Relaxed crystal structures

CsCo4S4 (Cmmm), relaxed in r2SCAN:
{"group": "Cmmm", "cell": {"a": 5.28, "b": 14.932, "c": 5.279}, "sites": [["Cs", "2a", 0, 0, 0], ["Co", "8m", 0.25, 0.25, 0.2495], ["S", "4i", 0, 0.3354, 0], ["S", "4j", 0, 0.1652, 0.5]]}

Co5S4 (P-43m), relaxed in r2SCAN:
{"group": "P-43m", "cell": {"a": 5.224}, "sites": [["Co", "1a", 0, 0, 0], ["Co", "3c", 0, 0.5, 0.5], ["Co", "1b", 0.5, 0.5, 0.5], ["S", "4e", 0.2466, 0.2466, 0.2466]]}
